Relaxed surfaces of BaRu2Ge2 (I4/mmm)

Miller indices refer to the conventional cell with roughly a = 4.3 Å, c = 11.1 Å. A slab's termination, or an adsorbate's site, needn't be the most stable one. Unless it was free, the lattice is the bulk crystal's, which may come from another functional.

A (001) slab with H added as an adsorbate (Ba4Ge8HRu8), relaxed in RPBE with the first 11 atoms held:
21
Lattice="6.2699 0 0 0 6.2699 0 0 0 27.1173" pbc="T T F"
Ba 0 0 6.995
Ge 3.135 0 8.427
Ge 0 3.135 8.427
Ru 1.573 1.573 9.484
Ru 4.697 1.573 9.484
Ru 1.573 4.697 9.484
Ru 4.697 4.697 9.484
Ge 0 0 10.544
Ge 3.135 3.135 10.563
Ba 3.135 0 12.309
Ba 0 3.135 12.309
Ge 0 0 14.087
Ge 3.135 3.135 14.112
Ru 1.552 1.567 15.175
Ru 4.718 1.567 15.175
Ru 1.552 4.703 15.175
Ru 4.718 4.703 15.175
Ge 3.135 0 16.131
Ge 0 3.135 16.287
Ba 3.135 3.135 17.645
H 0 3.135 17.959

A (001) slab with H added as an adsorbate (Ba4Ge8HRu8), relaxed in RPBE with the first 11 atoms held:
21
Lattice="6.2699 0 0 0 6.2699 0 0 0 27.1173" pbc="T T F"
Ba 0 0 6.995
Ge 3.135 0 8.427
Ge 0 3.135 8.427
Ru 1.573 1.573 9.484
Ru 4.697 1.573 9.484
Ru 1.573 4.697 9.484
Ru 4.697 4.697 9.484
Ge 0 0 10.544
Ge 3.135 3.135 10.563
Ba 3.135 0 12.309
Ba 0 3.135 12.309
Ge 0.013 0 13.973
Ge 3.124 3.135 14.085
Ru 1.584 1.537 15.133
Ru 1.584 4.733 15.133
Ru 4.693 1.506 15.203
Ru 4.693 4.764 15.203
H 5.076 0 16.081
Ge 0.008 3.135 16.071
Ge 2.986 0 16.454
Ba 3.128 3.135 17.648

A (001) slab with CO added as an adsorbate (Ba4CGe8ORu8), relaxed in RPBE with the first 11 atoms held:
22
Lattice="6.2699 0 0 0 6.2699 0 0 0 27.1173" pbc="T T F"
Ba 0 0 6.995
Ge 3.135 0 8.427
Ge 0 3.135 8.427
Ru 1.573 1.573 9.484
Ru 4.697 1.573 9.484
Ru 1.573 4.697 9.484
Ru 4.697 4.697 9.484
Ge 0 0 10.544
Ge 3.135 3.135 10.563
Ba 3.135 0 12.309
Ba 0 3.135 12.309
Ge 6.25 6.249 14
Ge 3.171 3.17 14.063
Ru 1.564 1.563 14.974
Ru 4.687 1.571 15.162
Ru 1.572 4.686 15.161
Ru 4.792 4.791 15.475
Ge 2.953 0.102 16.275
Ge 0.103 2.953 16.275
C 5.258 5.257 17.186
Ba 3.091 3.09 17.775
O 5.485 5.484 18.337

A (001) slab with CO added as an adsorbate (Ba4CGe8ORu8), relaxed in RPBE with the first 11 atoms held:
22
Lattice="6.2699 0 0 0 6.2699 0 0 0 27.1173" pbc="T T F"
Ba 0 0 6.995
Ge 3.135 0 8.427
Ge 0 3.135 8.427
Ru 1.573 1.573 9.484
Ru 4.697 1.573 9.484
Ru 1.573 4.697 9.484
Ru 4.697 4.697 9.484
Ge 0 0 10.544
Ge 3.135 3.135 10.563
Ba 3.135 0 12.309
Ba 0 3.135 12.309
Ge 0.01 0 13.982
Ge 3.152 3.135 14.158
Ru 1.594 1.53 15.141
Ru 1.594 4.74 15.141
Ru 4.697 1.417 15.387
Ru 4.697 4.853 15.387
Ge 0.03 3.135 16.04
Ge 2.712 0 16.667
C 5.128 0 16.801
Ba 3.199 3.135 17.792
O 5.537 0 17.947
